Relaxed structures: Pm-3m LaMg(110) on I4/mcm Nb5Si3(110)

6 cells of LaMg(110) on 4 of Nb5Si3(110), with [1-12] along [001]; the film is strained by +4.1% and +3.3% in the plane and −1.9% along its normal. The learned potential PET-MAD placed the film on the substrate, for up to three pairs of terminations. DFT then relaxed up to 6 Å on each side of the interface, with the rest of the substrate held and the rest of the film rigid, and the same atoms of each slab alone.

The interface (30 La, 30 Mg, 80 Nb and 48 Si atoms), relaxed in r2SCAN+rVV10:
188
Lattice="-10.103 0 0 0 -14.1857 0 0 0 40.32" pbc="T T F"
Si -5.053 -12.925 7.4
Si -0.002 -12.925 7.4
Nb -8.825 -10.639 7.438
Nb -6.33 -10.64 7.442
Nb -3.773 -10.639 7.438
Nb -1.278 -10.64 7.442
Si -5.053 -8.351 7.401
Si -0.002 -8.351 7.401
Si -7.579 -5.832 7.4
Si -2.528 -5.832 7.4
Nb -8.855 -3.547 7.442
Nb -6.299 -3.546 7.438
Nb -3.804 -3.547 7.442
Nb -1.248 -3.546 7.438
Si -7.579 -1.258 7.401
Si -2.527 -1.258 7.401
Nb -7.577 -13.155 8.676
Nb -2.526 -13.155 8.676
Nb -7.577 -8.118 8.672
Nb -2.526 -8.118 8.672
Nb -5.051 -6.062 8.676
Nb 0 -6.062 8.676
Nb -5.052 -1.025 8.672
Nb 0 -1.025 8.672
Si -7.581 -10.636 9.7
Si -2.529 -10.636 9.7
Si -5.055 -3.544 9.7
Si -0.004 -3.544 9.7
Nb -5.053 -12.058 9.899
Nb -0.001 -12.058 9.899
Nb -5.055 -9.221 9.899
Nb -0.003 -9.221 9.899
Nb -7.578 -4.965 9.899
Nb -2.527 -4.965 9.899
Nb -7.581 -2.128 9.899
Nb -2.529 -2.128 9.899
Si -8.842 -7.094 10.817
Si -6.315 -7.094 10.817
Si -3.79 -7.094 10.817
Si -1.264 -7.094 10.817
Si -8.841 -0.001 10.817
Si -6.316 -0.001 10.817
Si -3.789 -0.001 10.817
Si -1.264 -0.001 10.817
Nb -7.576 -12.111 11.872
Nb -2.524 -12.111 11.872
Nb -7.579 -9.166 11.873
Nb -2.527 -9.166 11.873
Nb -10.101 -5.018 11.872
Nb -5.05 -5.018 11.872
Nb -5.053 -2.073 11.873
Nb -0.001 -2.073 11.873
Si -5.051 -10.639 12.062
Si 0 -10.639 12.062
Si -7.577 -3.546 12.062
Si -2.526 -3.546 12.062
Nb -5.051 -13.174 12.944
Nb 0 -13.174 12.944
Nb -5.051 -8.105 12.944
Nb 0 -8.105 12.944
Nb -7.577 -6.081 12.944
Nb -2.526 -6.081 12.944
Nb -7.577 -1.012 12.944
Nb -2.526 -1.012 12.944
Si -7.577 -12.973 14.396
Si -2.526 -12.973 14.396
Nb -8.84 -10.639 14.396
Nb -6.314 -10.639 14.396
Nb -3.789 -10.639 14.396
Nb -1.263 -10.639 14.396
Si -7.577 -8.306 14.396
Si -2.526 -8.306 14.396
Si -5.051 -5.88 14.396
Si 0 -5.88 14.396
Nb -8.84 -3.546 14.396
Nb -6.314 -3.546 14.396
Nb -3.789 -3.546 14.396
Nb -1.263 -3.546 14.396
Si -5.051 -1.213 14.396
Si 0 -1.213 14.396
Nb -10.089 -8.111 15.834
Nb -5.075 -8.113 15.836
Nb -2.531 -6.069 15.828
Nb -2.522 -1.001 15.848
Nb -10.078 -13.188 15.854
Nb -5.063 -13.188 15.872
Nb -7.581 -6.082 15.855
Nb -7.553 -1.009 15.881
Si -10.091 -10.659 16.708
Si -5.059 -10.653 16.743
Si -2.528 -3.517 16.699
Si -7.59 -3.555 16.766
Nb -2.541 -9.224 16.929
Nb -7.566 -12.063 16.981
Nb -2.513 -12.07 16.96
Nb -7.583 -9.202 16.964
Nb -10.101 -4.966 16.989
Nb -5.07 -4.975 16.971
Nb -10.095 -2.125 17.004
Nb -5.043 -2.109 16.982
Si -3.783 -14.167 17.927
Si -1.242 -14.164 17.907
Si -8.848 -7.069 17.927
Si -6.323 -7.081 17.92
Si -3.812 -7.123 17.851
Si -1.261 -7.12 17.853
Si -8.811 -0.005 17.945
Si -6.297 -0.002 17.987
Nb -0.019 -9.178 18.834
Nb -2.497 -5.048 18.79
Nb -10.09 -12.074 18.923
Nb -5.067 -9.187 18.92
Nb -2.486 -2.079 18.88
Nb -5.043 -12.088 18.98
Nb -7.596 -4.991 19.027
Nb -7.567 -2.099 18.977
Si -2.507 -10.623 19.22
Si -7.665 -10.604 19.315
Si -4.914 -3.574 19.293
Si -0.024 -3.598 19.425
Nb -2.57 -8.002 19.891
Nb -4.96 -6.171 19.93
Nb -7.585 -13.211 20.016
Nb -2.498 -13.25 19.951
Nb -7.575 -7.979 19.979
Nb -0.136 -6.274 19.992
Nb -4.918 -1.004 20.014
Nb -0.031 -0.902 19.969
Mg -6.132 -10.612 21.535
La -2.414 -4.179 21.659
Mg -5.871 -3.678 21.782
La -9.35 -9.514 21.907
Mg -9.784 -12.925 21.953
La -2.733 -10.957 22.135
La -8.965 -2.502 22.118
Mg -2.304 -0.904 22.14
Mg -8.402 -5.89 22.159
La -5.649 -13.962 22.372
La -5.441 -7.331 22.39
Mg -2.126 -7.545 22.568
La -7.558 -11.448 24.753
Mg -7.577 -7.953 24.831
Mg -3.851 -5.541 24.805
La -4.241 -2.027 24.824
La -0.907 -13.706 24.913
Mg -0.78 -10.086 24.905
La -4.141 -9.085 24.937
La -0.511 -6.476 24.93
Mg -0.899 -2.997 24.863
Mg -4.175 -12.594 24.996
La -7.416 -4.281 24.998
Mg -7.644 -0.756 24.981
La -5.8 -13.8 27.654
Mg -9.167 -12.618 27.654
La -2.432 -11.436 27.654
Mg -5.8 -10.254 27.654
La -9.167 -9.072 27.654
Mg -2.432 -7.89 27.654
La -5.8 -6.707 27.654
Mg -9.167 -5.525 27.654
La -2.432 -4.343 27.654
Mg -5.8 -3.161 27.654
La -9.167 -1.979 27.654
Mg -2.432 -0.797 27.654
La -0.745 -13.807 30.397
Mg -4.11 -12.622 30.394
La -7.48 -11.443 30.397
Mg -0.743 -10.258 30.394
La -4.113 -9.079 30.397
Mg -7.478 -7.894 30.394
La -0.745 -6.715 30.397
Mg -4.11 -5.529 30.394
La -7.48 -4.35 30.397
Mg -0.743 -3.165 30.394
La -4.113 -1.986 30.397
Mg -7.478 -0.801 30.394
La -5.789 -13.82 33.004
La -2.421 -11.456 33.004
La -9.157 -9.092 33.004
La -5.789 -6.728 33.004
La -2.421 -4.363 33.004
La -9.157 -1.999 33.004
Mg -9.152 -12.638 33.067
Mg -5.784 -10.274 33.067
Mg -2.417 -7.91 33.067
Mg -9.152 -5.545 33.067
Mg -5.784 -3.181 33.067
Mg -2.417 -0.817 33.067

The strained slab of Pm-3m LaMg(110) alone (30 La and 30 Mg atoms), relaxed in r2SCAN+rVV10:
60
Lattice="-10.103 0 0 0 -14.1857 0 0 0 24" pbc="T T F"
Mg -9.099 -12.663 6.524
Mg -5.739 -10.311 6.525
Mg -2.372 -7.946 6.524
Mg -9.101 -5.571 6.524
Mg -5.74 -3.217 6.526
Mg -2.372 -0.852 6.527
La -5.736 -13.856 6.653
La -2.367 -11.49 6.652
La -9.104 -9.115 6.652
La -5.737 -6.763 6.653
La -2.37 -4.398 6.654
La -9.105 -2.023 6.653
La -0.706 -13.821 9.235
La -7.444 -11.459 9.239
La -4.078 -9.097 9.236
La -0.711 -6.726 9.234
La -7.446 -4.364 9.238
La -4.077 -2.005 9.238
Mg -4.072 -12.648 9.283
Mg -0.703 -10.276 9.283
Mg -7.441 -7.914 9.285
Mg -4.075 -5.553 9.285
Mg -0.705 -3.184 9.283
Mg -7.438 -0.821 9.286
La -5.8 -13.761 12.006
Mg -9.168 -12.579 12.006
La -2.432 -11.397 12.006
Mg -5.8 -10.215 12.006
La -9.168 -9.033 12.006
Mg -2.432 -7.851 12.006
La -5.8 -6.668 12.006
Mg -9.168 -5.486 12.006
La -2.432 -4.304 12.006
Mg -5.8 -3.122 12.006
La -9.168 -1.94 12.006
Mg -2.432 -0.758 12.006
La -0.746 -13.768 14.749
Mg -4.111 -12.583 14.746
La -7.481 -11.404 14.749
Mg -0.743 -10.219 14.746
La -4.113 -9.04 14.749
Mg -7.478 -7.855 14.746
La -0.746 -6.676 14.749
Mg -4.111 -5.49 14.746
La -7.481 -4.311 14.749
Mg -0.743 -3.126 14.746
La -4.113 -1.947 14.749
Mg -7.478 -0.762 14.746
La -5.79 -13.781 17.356
Mg -9.152 -12.599 17.419
La -2.422 -11.417 17.356
Mg -5.785 -10.235 17.419
La -9.157 -9.053 17.356
Mg -2.417 -7.871 17.419
La -5.79 -6.689 17.356
Mg -9.152 -5.506 17.419
La -2.422 -4.324 17.356
Mg -5.785 -3.142 17.419
La -9.157 -1.96 17.356
Mg -2.417 -0.778 17.419

The interface (30 La, 30 Mg, 80 Nb and 48 Si atoms), relaxed in r2SCAN+rVV10:
188
Lattice="-10.103 0 0 0 -14.1857 0 0 0 40.32" pbc="T T F"
Nb -5.054 -13.342 7.285
Nb -0.003 -13.342 7.285
Nb -5.054 -7.945 7.287
Nb -0.002 -7.945 7.287
Nb -7.58 -6.249 7.285
Nb -2.529 -6.249 7.285
Nb -7.579 -0.853 7.287
Nb -2.528 -0.853 7.287
Si -10.101 -10.638 7.856
Si -5.049 -10.638 7.856
Si -7.575 -3.546 7.856
Si -2.524 -3.546 7.856
Nb -7.576 -12.13 8.311
Nb -2.525 -12.13 8.311
Nb -7.579 -9.15 8.315
Nb -2.528 -9.15 8.315
Nb -10.102 -5.037 8.311
Nb -5.05 -5.037 8.311
Nb -5.053 -2.058 8.315
Nb -0.002 -2.058 8.315
Si -8.84 -7.093 9.335
Si -6.314 -7.093 9.334
Si -3.788 -7.093 9.335
Si -1.263 -7.093 9.334
Si -8.84 -0.001 9.334
Si -6.314 0 9.335
Si -3.789 -0.001 9.334
Si -1.263 0 9.335
Nb -10.1 -12.071 10.227
Nb -5.048 -12.071 10.227
Nb -10.102 -9.206 10.23
Nb -5.05 -9.206 10.23
Nb -7.574 -4.978 10.227
Nb -2.523 -4.978 10.227
Nb -7.576 -2.113 10.23
Nb -2.525 -2.113 10.23
Si -7.577 -10.641 10.489
Si -2.525 -10.641 10.489
Si -5.051 -3.549 10.489
Si 0.001 -3.549 10.489
Nb -7.576 -13.159 11.383
Nb -2.524 -13.159 11.383
Nb -7.575 -8.121 11.383
Nb -2.523 -8.121 11.383
Nb -10.101 -6.066 11.383
Nb -5.05 -6.066 11.383
Nb -10.101 -1.028 11.383
Nb -5.049 -1.028 11.383
Si -5.051 -12.973 12.797
Si 0 -12.973 12.797
Nb -8.84 -10.639 12.797
Nb -6.314 -10.639 12.797
Nb -3.789 -10.639 12.797
Nb -1.263 -10.639 12.797
Si -5.051 -8.306 12.797
Si 0 -8.306 12.797
Si -7.577 -5.88 12.797
Si -2.526 -5.88 12.797
Nb -8.84 -3.546 12.797
Nb -6.314 -3.546 12.797
Nb -3.789 -3.546 12.797
Nb -1.263 -3.546 12.797
Si -7.577 -1.213 12.797
Si -2.526 -1.213 12.797
Nb -7.577 -13.174 14.249
Nb -2.526 -13.174 14.249
Nb -7.577 -8.105 14.249
Nb -2.526 -8.105 14.249
Nb -5.051 -6.081 14.249
Nb 0 -6.081 14.249
Nb -5.051 -1.012 14.249
Nb 0 -1.012 14.249
Si -2.527 -10.655 15.134
Si -7.572 -10.624 15.132
Si -0.001 -3.552 15.083
Si -5.053 -3.54 15.127
Nb -5.059 -12.106 15.33
Nb -0.003 -12.095 15.349
Nb -5.045 -9.172 15.325
Nb -7.557 -5.014 15.329
Nb -2.529 -5.016 15.326
Nb -7.57 -2.077 15.324
Nb -2.546 -2.076 15.325
Nb -10.1 -9.186 15.351
Si -3.795 -14.176 16.383
Si -1.276 -14.184 16.365
Si -8.825 -7.094 16.365
Si -6.305 -7.104 16.38
Si -3.777 -7.096 16.382
Si -1.259 -7.096 16.361
Si -8.842 0 16.368
Si -6.33 0 16.38
Nb -10.092 -4.968 17.24
Nb -10.101 -2.131 17.22
Nb -7.599 -12.075 17.297
Nb -2.518 -9.204 17.303
Nb -5.037 -4.995 17.301
Nb -5.062 -2.09 17.334
Nb -2.528 -12.089 17.38
Nb -7.578 -9.189 17.372
Si -5.063 -10.635 17.496
Si -2.474 -3.556 17.508
Si -7.628 -3.53 17.519
Si -0.001 -10.641 17.595
Nb -0.012 -13.166 18.478
Nb -5.103 -13.138 18.493
Nb -5.02 -8.138 18.511
Nb 0 -8.117 18.474
Nb -2.474 -6.069 18.513
Nb -7.546 -6.036 18.488
Nb -7.606 -1.023 18.531
Nb -2.534 -1.044 18.496
Si -0.037 -1.331 19.607
Si -10.037 -5.784 19.651
Nb -6.284 -3.559 19.715
Nb -3.802 -3.529 19.706
Si -7.695 -12.909 19.791
Nb -3.799 -10.69 19.761
Nb -6.303 -10.593 19.779
Si -2.43 -8.36 19.798
Si -4.95 -5.901 19.808
Si -2.535 -13.06 19.939
Nb -1.254 -10.688 19.905
Nb -8.85 -10.582 19.923
Si -7.631 -8.209 19.902
Nb -1.302 -3.573 19.86
Nb -8.774 -3.525 19.9
Si -5.104 -1.169 19.87
La -9.851 -13.963 21.925
La -0.216 -7.511 21.924
Mg -3.143 -5.38 21.945
La -5.796 -12.766 22.034
La -6.844 -5.633 22.088
Mg -6.779 -1.876 22.101
La -3.137 -1.694 22.131
La -4.045 -8.748 22.235
Mg -2.646 -11.906 22.415
Mg -7.331 -9.225 22.366
Mg -0.075 -3.758 22.593
Mg -10.02 -10.736 22.718
Mg -4.764 -3.937 24.71
Mg -8.065 -13.641 24.944
Mg -4.61 -11.082 24.947
Mg -1.429 -9.008 24.958
Mg -8.367 -6.621 24.985
Mg -1.278 -1.9 25.014
La -4.711 -0.43 25.026
La -4.845 -7.448 25.057
La -1.561 -5.362 25.111
La -8.137 -2.944 25.08
La -1.307 -12.579 25.283
La -8.041 -10.167 25.283
Mg -3.257 -13.363 27.814
La -6.625 -12.181 27.814
Mg -9.992 -10.998 27.814
La -3.257 -9.816 27.814
Mg -6.625 -8.634 27.814
La -9.992 -7.452 27.814
Mg -3.257 -6.27 27.814
La -6.625 -5.088 27.814
Mg -9.992 -3.906 27.814
La -3.257 -2.724 27.814
Mg -6.625 -1.541 27.814
La -9.992 -0.359 27.814
Mg -8.303 -13.367 30.554
La -1.57 -12.188 30.557
Mg -4.935 -11.002 30.554
La -8.306 -9.823 30.557
Mg -1.568 -8.638 30.554
La -4.938 -7.459 30.557
Mg -8.303 -6.274 30.554
La -1.57 -5.095 30.557
Mg -4.935 -3.91 30.554
La -8.306 -2.731 30.557
Mg -1.568 -1.545 30.554
La -4.938 -0.366 30.557
Mg -3.242 -13.383 33.227
La -6.614 -12.201 33.164
Mg -9.977 -11.018 33.227
La -3.246 -9.836 33.164
Mg -6.609 -8.654 33.227
La -9.982 -7.472 33.164
Mg -3.242 -6.29 33.227
La -6.614 -5.108 33.164
Mg -9.977 -3.926 33.227
La -3.246 -2.744 33.164
Mg -6.609 -1.561 33.227
La -9.982 -0.379 33.164

The interface (30 La, 30 Mg, 80 Nb and 48 Si atoms), relaxed in r2SCAN+rVV10:
188
Lattice="-10.103 0 0 0 -14.1857 0 0 0 40.32" pbc="T T F"
Nb -10.101 -12.027 7.303
Nb -5.049 -12.027 7.303
Si -7.575 -10.64 7.27
Si -2.523 -10.64 7.27
Nb -5.051 -9.251 7.307
Nb 0 -9.251 7.307
Nb -7.575 -4.934 7.303
Nb -2.523 -4.934 7.303
Si -10.101 -3.548 7.27
Si -5.049 -3.548 7.27
Nb -7.577 -2.158 7.307
Nb -2.526 -2.158 7.307
Nb -7.575 -13.152 8.308
Nb -2.524 -13.152 8.308
Nb -7.573 -8.126 8.307
Nb -2.522 -8.126 8.307
Nb -10.101 -6.059 8.308
Nb -5.05 -6.059 8.308
Nb -10.099 -1.033 8.307
Nb -5.048 -1.033 8.307
Si -5.053 -12.961 9.701
Si -0.002 -12.961 9.701
Nb -8.838 -10.639 9.687
Nb -6.32 -10.64 9.687
Nb -3.787 -10.639 9.687
Nb -1.269 -10.64 9.687
Si -5.057 -8.319 9.7
Si -0.006 -8.319 9.7
Si -7.579 -5.868 9.701
Si -2.528 -5.868 9.701
Nb -8.846 -3.547 9.687
Nb -6.312 -3.547 9.687
Nb -3.795 -3.547 9.687
Nb -1.261 -3.547 9.687
Si -7.583 -1.226 9.7
Si -2.532 -1.226 9.7
Nb -7.578 -13.178 11.129
Nb -2.527 -13.178 11.129
Nb -7.579 -8.099 11.13
Nb -2.527 -8.099 11.13
Nb -5.053 -6.085 11.129
Nb -0.001 -6.085 11.129
Nb -5.053 -1.006 11.13
Nb -0.002 -1.006 11.13
Si -7.58 -10.639 12.021
Si -2.528 -10.639 12.021
Si -5.054 -3.546 12.021
Si -0.003 -3.546 12.021
Nb -5.051 -12.091 12.221
Nb 0 -12.091 12.221
Nb -5.051 -9.187 12.221
Nb 0 -9.187 12.221
Nb -7.577 -4.998 12.221
Nb -2.526 -4.998 12.221
Nb -7.577 -2.095 12.221
Nb -2.526 -2.095 12.221
Si -8.84 -7.093 13.233
Si -6.314 -7.093 13.233
Si -3.789 -7.093 13.233
Si -1.263 -7.093 13.233
Si -8.84 0 13.233
Si -6.314 0 13.233
Si -3.789 0 13.233
Si -1.263 0 13.233
Nb -7.577 -12.091 14.245
Nb -2.526 -12.091 14.245
Nb -7.577 -9.187 14.245
Nb -2.526 -9.187 14.245
Nb -5.051 -4.998 14.245
Nb 0 -4.998 14.245
Nb -5.051 -2.095 14.245
Nb 0 -2.095 14.245
Si -5.051 -10.639 14.445
Si 0 -10.639 14.445
Si -7.577 -3.546 14.445
Si -2.526 -3.546 14.445
Nb -10.102 -13.167 15.326
Nb -5.056 -13.181 15.347
Nb -5.045 -8.106 15.326
Nb -0.009 -8.099 15.348
Nb -7.582 -6.077 15.323
Nb -7.572 -1.003 15.344
Nb -2.53 -1.012 15.327
Nb -2.524 -6.091 15.351
Si -7.577 -8.29 16.749
Si 0 -1.194 16.747
Si -7.606 -12.963 16.809
Si -2.543 -12.982 16.763
Nb -8.847 -10.627 16.798
Nb -6.315 -10.642 16.773
Nb -3.784 -10.644 16.776
Nb -1.258 -10.645 16.8
Si -2.479 -8.317 16.819
Si -10.077 -5.877 16.805
Si -5.037 -5.889 16.754
Nb -3.791 -3.553 16.764
Nb -1.259 -3.55 16.763
Nb -8.835 -3.538 16.786
Nb -6.318 -3.549 16.788
Si -5.085 -1.219 16.803
Nb -0.067 -13.167 18.201
Nb -4.936 -8.088 18.203
Nb -7.519 -6.079 18.186
Nb -2.622 -0.998 18.209
Nb -5.119 -13.206 18.268
Nb -10.079 -8.076 18.285
Nb -2.443 -6.117 18.278
Nb -7.61 -0.991 18.251
Si -5.063 -10.614 19.124
Si -2.519 -3.533 19.104
Nb -2.596 -12.124 19.241
Si -10.087 -10.623 19.212
Nb -7.524 -9.196 19.186
Nb -4.978 -5.02 19.217
Si -7.594 -3.535 19.198
Nb -0.06 -2.108 19.177
Nb -7.618 -12.05 19.333
Nb -10.057 -4.955 19.311
Nb -5.104 -2.155 19.308
Nb -2.476 -9.227 19.36
Si -6.238 -7.21 20.223
Si -8.99 -14.098 20.286
Si -8.68 -6.983 20.304
Si -1.332 -0.146 20.273
Si -3.753 -7.089 20.395
Si -6.41 -0.02 20.416
Si -3.846 -0.046 20.378
Si -1.165 -7.075 20.472
La -6.624 -4.896 21.831
La -0.861 -11.983 21.89
La -4.866 -11.805 21.866
La -2.664 -4.63 21.892
La -9.207 -9.276 21.995
La -8.665 -2.27 21.951
Mg -9.688 -5.717 22.432
Mg -5.282 -1.53 22.369
Mg -7.887 -13.103 22.459
Mg -2.456 -8.479 22.46
Mg -5.53 -8.327 22.498
Mg -2.349 -1.026 22.598
Mg -4.25 -6.076 24.795
Mg -0.631 -3.395 24.815
Mg -7.084 -0.835 24.896
Mg -3.886 -13.245 24.968
Mg -0.658 -10.36 25.008
Mg -7.435 -7.841 24.972
La -0.397 -14.002 25.108
La -7.439 -11.383 25.179
La -3.997 -9.594 25.24
La -0.806 -6.896 25.246
La -7.393 -4.342 25.161
La -3.891 -2.559 25.251
La -5.688 -14.01 27.85
Mg -9.056 -12.827 27.85
La -2.32 -11.645 27.85
Mg -5.688 -10.463 27.85
La -9.056 -9.281 27.85
Mg -2.32 -8.099 27.85
La -5.688 -6.917 27.85
Mg -9.056 -5.735 27.85
La -2.32 -4.552 27.85
Mg -5.688 -3.37 27.85
La -9.056 -2.188 27.85
Mg -2.32 -1.006 27.85
La -0.633 -14.017 30.593
Mg -3.999 -12.831 30.59
La -7.369 -11.652 30.593
Mg -0.631 -10.467 30.59
La -4.001 -9.288 30.593
Mg -7.366 -8.103 30.59
La -0.633 -6.924 30.593
Mg -3.999 -5.739 30.59
La -7.369 -4.56 30.593
Mg -0.631 -3.374 30.59
La -4.001 -2.195 30.593
Mg -7.366 -1.01 30.59
La -5.677 -14.03 33.2
La -2.31 -11.665 33.2
La -9.045 -9.301 33.2
La -5.677 -6.937 33.2
La -2.31 -4.573 33.2
La -9.045 -2.208 33.2
Mg -9.04 -12.847 33.263
Mg -5.673 -10.483 33.263
Mg -2.305 -8.119 33.263
Mg -9.04 -5.755 33.263
Mg -5.673 -3.39 33.263
Mg -2.305 -1.026 33.263
